Relaxed structures from a DFT study of the (431) twin boundary in θ-CuAl2

They can include metastable forms and reference structures, such as a clean host or a free molecule. Learned potentials proposed many of the starting structures, and made any amorphous part.

One form of the boundary (88 Al and 44 Cu atoms), relaxed in r2SCAN:
132
Lattice="4.8752 0 0 -1.481 15.2261 0 0 0 25.5051" pbc="T T T"
Al 0.418 11.978 0.003
Cu -0.812 14.201 0.141
Al 0.564 6.236 0.175
Al 2.926 4.951 0.531
Cu 2.852 12.187 0.722
Al 1.605 14.41 0.769
Al 2.919 7.961 1.098
Al 3.068 2.222 1.327
Cu 1.663 10.164 1.29
Al 0.541 0.947 1.721
Cu 0.492 8.154 1.876
Al -0.778 10.34 1.973
Al 0.554 3.921 2.216
Cu 4.165 6.159 2.385
Al -0.829 13.452 2.526
Al 1.637 12.073 2.935
Cu 2.996 4.145 2.987
Al 1.741 6.323 3.087
Al 1.593 15.19 3.283
Cu 1.807 2.15 3.531
Al 1.668 9.412 3.778
Al -0.783 8.099 4.134
Cu 0.538 0.201 4.226
Al 4.282 2.486 4.414
Al -0.801 11.021 4.478
Cu 0.419 13.386 4.62
Al 4.334 5.373 4.741
Al 2.848 13.509 5.235
Al 1.872 3.908 5.348
Cu 1.619 11.393 5.436
Al 1.684 7.12 5.571
Al 2.317 1.034 5.737
Cu 0.425 9.307 6.156
Cu 2.865 9.308 6.212
Al 4.762 0.843 6.667
Al 4.12 7.114 6.787
Cu -0.837 11.431 6.899
Al 4.275 3.882 7.01
Al 0.382 13.564 7.094
Al 1.859 5.389 7.621
Cu 2.83 13.446 7.723
Al 1.618 11.059 7.868
Al 1.782 2.503 7.98
Cu 2.908 0.229 8.166
Al 1.641 8.119 8.224
Al -0.787 9.439 8.573
Cu 4.21 2.152 8.832
Al -0.884 15.194 9.147
Al 4.146 6.34 9.276
Cu 0.518 4.161 9.374
Al -0.825 12.103 9.406
Al 1.581 13.475 9.838
Cu 1.697 6.179 9.971
Al 2.958 3.938 10.143
Al 1.631 10.369 10.371
Cu 2.901 8.18 10.477
Al 2.941 0.969 10.663
Al 0.589 2.242 11.044
Cu -0.803 10.192 11.058
Al 0.453 7.987 11.251
Cu 0.383 12.212 11.635
Al -0.868 14.427 11.646
Al 0.457 4.977 11.826
Al 2.972 6.264 12.177
Cu 1.587 14.221 12.24
Al 2.821 11.994 12.356
Al 2.976 3.248 12.755
Cu 4.206 1.026 12.894
Al 2.83 8.99 12.927
Al 0.468 10.275 13.284
Al 1.79 0.816 13.521
Cu 0.542 3.039 13.474
Al 0.475 7.265 13.851
Cu 1.732 5.062 14.042
Al 0.326 13.005 14.08
Al 2.853 14.279 14.474
Cu 2.902 7.072 14.628
Al 4.172 4.886 14.726
Al 2.84 11.305 14.969
Cu -0.771 9.067 15.137
Al 4.224 1.775 15.278
Al 1.758 3.154 15.687
Cu 0.398 11.081 15.739
Al 1.653 8.903 15.839
Al 1.801 0.036 16.036
Cu 1.587 13.076 16.283
Al 1.727 5.814 16.53
Al 4.177 7.127 16.886
Cu 2.856 15.025 16.979
Al 4.195 4.205 17.23
Al -0.888 12.74 17.167
Cu 2.976 1.84 17.373
Al -0.94 9.853 17.494
Al 0.546 1.717 17.987
Al 1.522 11.318 18.101
Cu 1.775 3.833 18.188
Al 1.71 8.107 18.323
Al 1.077 14.192 18.49
Cu 2.969 5.919 18.908
Cu 0.53 5.919 18.964
Al -1.368 14.383 19.419
Al -0.726 8.112 19.54
Cu 4.231 3.795 19.652
Al 3.012 1.662 19.847
Al -0.881 11.344 19.762
Al 1.535 9.837 20.374
Cu 0.564 1.78 20.476
Al 1.776 4.167 20.62
Al 1.612 12.723 20.733
Cu 0.486 14.997 20.918
Al 1.753 7.107 20.977
Al 4.182 5.787 21.325
Cu -0.816 13.074 21.584
Al 4.278 0.032 21.899
Al -0.752 8.886 22.028
Cu 2.877 11.065 22.127
Al 4.219 3.123 22.158
Al 1.813 1.751 22.591
Cu 1.697 9.047 22.724
Al 0.437 11.288 22.896
Al 1.763 4.857 23.123
Cu 0.493 7.046 23.229
Al 0.453 14.257 23.415
Cu 4.197 5.034 23.811
Al 2.805 12.984 23.797
Al 2.941 7.239 24.004
Al 4.262 0.799 24.398
Cu 3.012 3.014 24.387
Al 2.937 10.249 24.578
Al 0.422 8.962 24.93
Cu 1.807 1.005 24.992
Al 0.574 3.232 25.108

One form of the boundary (88 Al and 44 Cu atoms), relaxed in r2SCAN:
132
Lattice="4.8752 0 0 -1.481 15.2261 0 0 0 25.561" pbc="T T T"
Al 0.416 12.008 0.016
Cu -0.855 14.227 0.149
Al 0.542 6.259 0.22
Al 2.904 4.98 0.592
Cu 2.851 12.203 0.704
Al 1.581 14.424 0.83
Al 2.927 8.002 1.131
Cu 1.682 10.199 1.317
Al 3.075 2.235 1.387
Al 0.553 0.946 1.777
Cu 0.497 8.208 1.919
Al -0.76 10.405 2.005
Al 0.555 3.981 2.254
Cu 4.164 6.214 2.429
Al -0.774 13.446 2.55
Al 1.563 12.131 2.935
Cu 2.992 4.202 3.034
Al 1.737 6.378 3.135
Al 1.591 15.198 3.371
Cu 1.798 2.196 3.553
Al 1.675 9.467 3.819
Al -0.765 8.149 4.182
Cu 0.575 0.226 4.319
Al 4.27 2.525 4.379
Al -0.804 11.066 4.525
Cu 2.811 13.367 4.636
Al 4.334 5.423 4.784
Al 1.86 3.987 5.377
Al 0.352 13.572 5.355
Cu 1.642 11.437 5.498
Al 1.705 7.157 5.625
Al 2.306 1.181 5.793
Cu 0.455 9.341 6.201
Cu 2.893 9.341 6.262
Al 4.743 1.181 6.67
Al 4.142 7.157 6.838
Cu -0.796 11.437 6.965
Al 4.297 3.987 7.087
Al 2.79 13.572 7.108
Al 1.896 5.423 7.68
Cu 0.374 13.367 7.827
Al 1.634 11.066 7.939
Cu 3.012 0.226 8.145
Al 1.832 2.525 8.084
Al 1.673 8.149 8.282
Al -0.763 9.467 8.644
Cu 4.236 2.196 8.91
Al -0.847 15.198 9.092
Al 4.175 6.378 9.329
Cu 0.554 4.202 9.43
Al -0.874 12.131 9.528
Al 1.664 13.446 9.913
Cu 1.727 6.214 10.034
Al 2.992 3.981 10.21
Cu 2.934 8.208 10.544
Al 1.677 10.405 10.459
Al 2.991 0.946 10.686
Al 0.637 2.235 11.076
Cu -0.756 10.199 11.146
Al 0.489 8.002 11.332
Al -0.857 14.424 11.633
Cu 0.414 12.203 11.76
Al 0.467 4.98 11.872
Al 2.98 6.259 12.243
Cu 1.583 14.227 12.314
Al 2.854 12.008 12.447
Al 2.978 3.218 12.796
Cu 4.249 0.999 12.929
Al 2.852 8.967 13.001
Al 0.49 10.246 13.372
Cu 0.543 3.023 13.484
Al 1.813 0.803 13.61
Al 0.468 7.225 13.911
Cu 1.713 5.027 14.097
Al 0.32 12.991 14.167
Al 2.841 14.28 14.557
Cu 2.897 7.018 14.7
Al 4.154 4.822 14.785
Al 2.84 11.245 15.034
Cu -0.77 9.012 15.21
Al 4.168 1.78 15.33
Al 1.831 3.095 15.716
Cu 0.402 11.024 15.814
Al 1.657 8.848 15.915
Al 1.803 0.028 16.152
Cu 1.596 13.03 16.334
Al 1.72 5.759 16.599
Al 4.159 7.077 16.962
Cu 2.82 15 17.099
Al -0.876 12.701 17.159
Al 4.198 4.16 17.305
Cu 0.583 1.859 17.416
Al -0.939 9.803 17.564
Al 3.042 1.654 18.136
Al 1.534 11.239 18.157
Cu 1.752 3.789 18.279
Al 1.69 8.069 18.405
Al 1.089 14.045 18.574
Cu 0.502 5.885 19.043
Cu 2.939 5.885 18.981
Al -1.349 14.045 19.45
Al -0.748 8.069 19.619
Cu 4.19 3.789 19.745
Al 0.605 1.654 19.888
Al -0.903 11.239 19.867
Al 1.498 9.803 20.46
Cu 3.02 1.859 20.608
Al 1.761 4.16 20.719
Al 1.562 12.701 20.865
Cu 0.382 15 20.925
Al 1.722 7.077 21.062
Al 4.157 5.759 21.425
Cu -0.841 13.03 21.69
Al 4.241 0.028 21.873
Al -0.78 8.848 22.109
Cu 2.84 11.024 22.21
Al 4.269 3.095 22.308
Al 1.73 1.78 22.694
Cu 1.667 9.012 22.814
Al 0.402 11.245 22.99
Al 1.717 4.822 23.239
Cu 0.46 7.018 23.324
Al 0.404 14.28 23.467
Cu 4.15 5.027 23.927
Al 2.757 12.991 23.857
Al 2.905 7.225 24.113
Al 4.251 0.803 24.414
Cu 2.981 3.023 24.54
Al 2.928 10.246 24.652
Al 0.414 8.967 25.023
Cu 1.812 0.999 25.095
Al 0.54 3.218 25.228

One form of the boundary (88 Al and 44 Cu atoms), relaxed in r2SCAN:
132
Lattice="4.8752 0 0 -1.481 15.2261 0 0 0 25.6073" pbc="T T T"
Al 0.138 11.804 0.184
Cu -1.13 14.036 0.307
Al 0.297 6.04 0.399
Al 2.654 4.754 0.767
Cu 2.576 12.013 0.888
Al 1.309 14.227 0.966
Al 2.649 7.778 1.303
Cu 1.407 9.988 1.474
Al 2.795 2.025 1.56
Al 0.305 0.747 1.969
Cu 0.216 7.997 2.081
Al 3.84 10.197 2.144
Al 0.31 3.771 2.427
Cu 3.908 5.992 2.583
Al -1.029 13.261 2.709
Al 1.323 11.924 3.093
Cu 2.719 3.99 3.233
Al 1.484 6.19 3.331
Al 1.345 14.98 3.489
Cu 1.535 1.952 3.789
Al 1.465 9.203 3.927
Al 3.964 2.235 4.369
Al 3.876 7.904 4.368
Cu 0.336 0.039 4.639
Al 3.794 10.871 4.663
Cu 2.572 13.183 4.843
Al 4.098 5.225 4.934
Al 0.143 13.261 5.354
Cu 1.383 11.154 5.541
Al 1.655 3.801 5.558
Al 1.49 6.905 5.858
Al 2.392 0.588 6.098
Cu 2.759 9.281 6.445
Al 0.3 9.187 6.526
Al -0.032 1.621 6.764
Cu 3.892 6.941 6.786
Cu -0.669 11.497 7.119
Al 3.091 13.891 7.194
Al -0.284 4.356 7.42
Cu 0.645 13.581 7.832
Al 2.2 5.477 7.931
Al 1.818 11.283 8.058
Al 2.137 2.683 8.157
Cu 3.328 0.423 8.417
Al 1.888 8.301 8.597
Al -0.595 9.691 8.978
Cu 4.539 2.413 9.088
Al 0.922 0.178 9.193
Al -0.418 6.66 9.308
Cu 0.845 4.388 9.68
Al -0.614 12.373 9.656
Al 1.903 13.644 10.041
Cu 1.975 6.412 10.244
Al 3.29 4.206 10.399
Al 1.914 10.617 10.623
Cu 3.198 8.387 10.786
Al 3.274 1.148 10.875
Al 0.933 2.431 11.277
Cu -0.526 10.436 11.358
Al 0.74 8.214 11.522
Al -0.591 14.636 11.768
Cu 0.667 12.423 11.932
Al 0.726 5.179 12.083
Al 3.245 6.456 12.438
Cu 1.853 14.423 12.49
Al 3.105 12.223 12.662
Al 3.256 3.422 12.987
Cu 4.524 1.19 13.111
Al 3.097 9.186 13.202
Al 0.74 10.472 13.571
Cu 0.818 3.213 13.692
Al 2.085 0.999 13.769
Al 0.745 7.448 14.106
Cu 1.988 5.238 14.278
Al 0.599 13.202 14.363
Al 3.089 14.479 14.773
Al -0.446 5.029 14.948
Cu 3.178 7.229 14.885
Al 3.084 11.455 15.231
Cu -0.514 9.234 15.387
Al 4.423 1.965 15.513
Al 2.071 3.302 15.896
Cu 0.676 11.236 16.036
Al 1.91 9.036 16.134
Al 2.049 0.246 16.293
Cu 1.86 13.274 16.593
Al 1.93 6.023 16.731
Al -0.482 7.322 17.171
Al -0.57 12.991 17.173
Cu 3.058 15.187 17.443
Al -0.4 4.355 17.466
Cu 0.823 2.043 17.646
Al -0.704 10.001 17.737
Al 3.251 1.966 18.157
Cu 2.011 4.072 18.345
Al 1.739 11.425 18.362
Al 1.904 8.322 18.661
Al 1.002 14.638 18.902
Cu 0.635 5.945 19.248
Al 3.094 6.039 19.33
Cu -0.498 8.285 19.59
Al 3.427 13.605 19.567
Cu 4.063 3.729 19.923
Al 0.303 1.335 19.998
Al 3.679 10.87 20.223
Cu 2.749 1.645 20.636
Al 1.195 9.749 20.735
Al 1.576 3.943 20.862
Al 1.258 12.543 20.96
Cu 0.066 14.803 21.22
Al 1.506 6.925 21.401
Al 3.989 5.535 21.781
Cu -1.145 12.813 21.891
Al 2.473 15.048 21.996
Al 3.813 8.566 22.112
Al 4.008 2.853 22.46
Cu 2.549 10.838 22.483
Al 1.491 1.583 22.845
Cu 1.419 8.815 23.048
Al 0.104 11.02 23.203
Al 1.48 4.609 23.426
Cu 0.197 6.839 23.59
Al 0.12 14.078 23.679
Al 2.462 12.795 24.08
Cu 3.921 4.79 24.161
Al 2.654 7.012 24.326
Al 3.985 0.59 24.572
Cu 2.727 2.803 24.735
Al 2.669 10.047 24.887
Al 0.149 8.77 25.242
Cu 1.541 0.803 25.294
Al 0.289 3.003 25.466

The cleaved cell (88 Al and 44 Cu atoms), relaxed in r2SCAN:
132
Lattice="4.8752 0 0 -1.481 15.2261 0 0 0 38.561" pbc="T T F"
Cu -0.929 11.339 6.729
Al 2.775 13.471 6.728
Al 4.068 4.342 6.939
Al 1.689 5.543 7.095
Cu 0.35 13.357 7.149
Al 1.519 11.052 7.339
Cu 3.068 0.192 7.69
Al 1.892 2.454 7.744
Al 1.609 8.157 7.914
Al -0.797 9.424 8.187
Al 0.661 0.051 8.328
Cu 4.3 2.23 8.272
Al 4.217 6.494 8.724
Cu 0.604 4.218 9.018
Al -0.875 12.158 9.056
Al 1.604 13.471 9.345
Cu 1.772 6.197 9.603
Al 3.061 4.017 9.725
Al 1.68 10.4 9.95
Al 3.061 0.966 10.122
Cu 2.944 8.195 10.113
Al 0.69 2.232 10.547
Cu -0.761 10.205 10.654
Al 0.493 7.989 10.846
Al -0.806 14.477 10.967
Cu 0.432 12.226 11.232
Al 0.515 4.979 11.422
Al 3.037 6.248 11.779
Cu 1.636 14.236 11.754
Al 2.88 12.037 11.921
Al 3.043 3.212 12.298
Cu 4.306 0.996 12.378
Al 2.877 8.975 12.533
Al 0.517 10.258 12.856
Al 1.862 0.782 13.044
Cu 0.614 3.002 12.985
Al 0.516 7.209 13.416
Cu 1.772 5.01 13.622
Al 0.374 12.991 13.629
Al 2.89 14.272 13.997
Cu 2.944 7.013 14.216
Al 4.214 4.818 14.276
Al 2.886 11.224 14.5
Cu -0.718 9.002 14.713
Al 4.227 1.76 14.802
Al 1.893 3.07 15.209
Cu 0.448 11.023 15.293
Al 1.7 8.848 15.414
Al 1.861 0.016 15.603
Cu 1.655 13.019 15.796
Al 1.772 5.734 16.099
Al -0.661 7.054 16.458
Cu 2.871 14.979 16.549
Al -0.822 12.692 16.628
Al 4.252 4.137 16.794
Cu 0.638 1.828 16.895
Al -0.897 9.791 17.051
Al 3.098 1.632 17.6
Al 1.58 11.237 17.634
Cu 1.802 3.758 17.772
Al 1.732 8.044 17.896
Al 1.128 14.053 18.039
Cu 0.545 5.861 18.54
Cu 2.982 5.866 18.465
Al -1.308 14.029 18.914
Al -0.71 8.05 19.103
Cu 4.22 3.775 19.237
Al -0.879 11.226 19.338
Al 0.639 1.64 19.367
Al 1.515 9.785 19.928
Cu 3.052 1.84 20.079
Al 1.787 4.145 20.207
Al 1.586 12.684 20.322
Cu 0.409 14.982 20.41
Al 1.755 7.061 20.551
Al 4.19 5.748 20.903
Cu -0.819 13.01 21.154
Al 4.271 0.005 21.343
Al -0.772 8.843 21.587
Cu 2.855 11.017 21.692
Al 4.298 3.084 21.787
Al 1.75 1.774 22.158
Cu 1.68 9.006 22.276
Al 0.422 11.228 22.468
Al 1.725 4.834 22.717
Cu 0.463 7.026 22.805
Al 0.423 14.267 22.936
Al 2.777 12.987 23.329
Cu 4.162 5.029 23.387
Al 2.907 7.227 23.607
Al 4.275 0.81 23.895
Cu 2.997 3.027 23.994
Al 2.913 10.249 24.136
Cu 1.836 0.996 24.549
Al 0.404 8.978 24.481
Al 0.559 3.225 24.713
Al 0.408 11.995 25.056
Al 0.54 6.262 25.242
Cu -0.821 14.214 25.159
Al 2.895 4.994 25.596
Cu 2.858 12.212 25.753
Al 1.606 14.423 25.872
Al 2.897 8.038 26.201
Al 3.083 2.244 26.399
Cu 1.652 10.233 26.351
Al 0.562 0.966 26.738
Cu 0.448 8.222 26.905
Al -0.787 10.463 27.196
Al 0.532 3.984 27.297
Cu 4.147 6.187 27.435
Al -0.781 13.461 27.596
Cu 2.974 4.196 28.027
Al 1.597 12.212 27.979
Al 1.705 6.4 28.18
Al 3.092 0.03 28.415
Cu 1.803 2.202 28.572
Al 1.643 9.465 28.746
Al 4.052 8.082 29.086
Cu 0.628 0.214 29.153
Al 4.255 2.516 29.419
Al 4.136 5.445 29.938
Al -0.857 11.22 29.886
Cu 2.829 13.45 29.871
Al 1.651 4.174 30.243
Al 0.424 13.645 30.349
Cu 1.576 11.405 30.395
Al 1.613 7.023 30.813
Cu 0.393 9.304 30.931
Cu 2.819 9.293 30.937
Al 1.664 1.572 31.086
Al 4.034 0.359 31.186
Al 4.067 7.381 31.833

The cleaved cell (88 Al and 44 Cu atoms), relaxed in r2SCAN:
132
Lattice="4.8752 0 0 -1.481 15.2261 0 0 0 38.561" pbc="T T F"
Al 0.626 0.632 6.431
Al 2.702 13.569 6.902
Cu -1.033 11.42 7.021
Al 4.126 4.346 7.162
Al 1.73 5.543 7.34
Cu 0.246 13.501 7.383
Al 1.42 11.186 7.599
Cu 3.004 0.283 7.841
Al 1.886 2.566 7.793
Al 1.587 8.154 8.151
Al -0.807 9.446 8.41
Cu 4.309 2.2 8.508
Al 4.208 6.472 8.99
Al -0.856 15.222 8.973
Cu 0.615 4.194 9.255
Al -0.901 12.217 9.334
Al 1.564 13.508 9.605
Al 3.06 3.985 9.948
Cu 1.765 6.187 9.852
Al 1.663 10.424 10.176
Cu 2.926 8.208 10.334
Al 3.04 0.978 10.405
Al 0.663 2.229 10.815
Cu -0.783 10.211 10.896
Al 0.48 7.999 11.085
Al -0.828 14.401 11.436
Cu 0.422 12.2 11.519
Al 0.499 4.974 11.664
Al 3.024 6.241 12.022
Cu 1.613 14.216 12.065
Al 2.848 11.994 12.21
Al 3.024 3.202 12.543
Cu 4.282 0.986 12.681
Al 2.855 8.957 12.781
Al 0.487 10.233 13.125
Cu 0.589 2.994 13.245
Al 1.85 0.788 13.347
Al 0.483 7.195 13.658
Cu 1.749 4.991 13.87
Al 0.346 12.964 13.924
Al 2.866 14.254 14.304
Al 4.19 4.805 14.537
Cu 2.912 6.995 14.466
Al 2.852 11.205 14.789
Cu -0.75 8.981 14.976
Al 4.204 1.752 15.086
Al 1.868 3.058 15.479
Cu 0.414 10.997 15.578
Al 1.667 8.817 15.678
Al 1.833 0 15.899
Cu 1.622 12.997 16.092
Al 1.75 5.72 16.361
Al 4.189 7.039 16.717
Cu 2.84 14.968 16.839
Al -0.858 12.67 16.926
Al 4.229 4.123 17.066
Cu 0.612 1.822 17.174
Al -0.934 9.768 17.326
Al 3.075 1.615 17.899
Al 1.543 11.215 17.916
Cu 1.782 3.748 18.047
Al 1.71 8.03 18.165
Al 1.102 14.028 18.325
Cu 2.961 5.853 18.734
Cu 0.524 5.852 18.805
Al -1.334 14.038 19.199
Al -0.729 8.03 19.373
Cu 4.206 3.773 19.522
Al 0.621 1.637 19.647
Al -0.902 11.227 19.614
Al 1.492 9.776 20.205
Cu 3.037 1.84 20.369
Al 1.771 4.14 20.488
Al 1.569 12.691 20.618
Cu 0.391 14.981 20.689
Al 1.734 7.055 20.824
Al 4.17 5.742 21.186
Cu -0.838 13.009 21.438
Al 4.252 0.006 21.634
Al -0.792 8.832 21.856
Cu 2.835 11.011 21.963
Al 4.285 3.079 22.076
Al 1.744 1.775 22.45
Cu 1.661 9 22.555
Al 0.4 11.222 22.75
Al 1.717 4.825 23.008
Cu 0.443 7.019 23.084
Al 0.402 14.276 23.221
Al 2.755 12.986 23.607
Cu 4.153 5.02 23.681
Al 2.888 7.218 23.886
Al 4.263 0.816 24.183
Cu 2.998 3.019 24.3
Al 2.896 10.251 24.412
Cu 1.817 1.004 24.845
Al 0.389 8.978 24.76
Al 0.559 3.219 25.002
Al 0.388 12.005 25.337
Al 0.545 6.263 25.524
Cu -0.847 14.23 25.456
Al 2.902 4.987 25.894
Cu 2.849 12.217 26.035
Al 1.584 14.41 26.088
Al 2.897 8.045 26.464
Cu 1.633 10.249 26.632
Al 3.08 2.232 26.723
Al 0.59 0.981 27.117
Cu 0.448 8.227 27.187
Al -0.798 10.477 27.481
Al 0.574 3.951 27.578
Cu 4.164 6.192 27.723
Al -0.848 13.53 27.921
Cu 3.02 4.183 28.306
Al 1.547 12.249 28.254
Al 1.73 6.415 28.43
Al 1.584 15.21 28.559
Cu 1.865 2.19 29.024
Al 1.618 9.491 29.023
Al 4.012 8.121 29.353
Cu 0.566 0.301 29.683
Al 4.32 2.595 29.783
Al -0.944 11.255 30.167
Cu 2.722 13.518 30.158
Al 4.078 5.502 30.259
Al 1.618 4.324 30.371
Al 0.31 13.603 30.638
Cu 1.506 11.432 30.661
Al 3.064 0.661 31.096
Al 1.582 7.071 31.075
Cu 0.345 9.34 31.196
Cu 2.768 9.323 31.222
Al 4.038 7.438 32.13
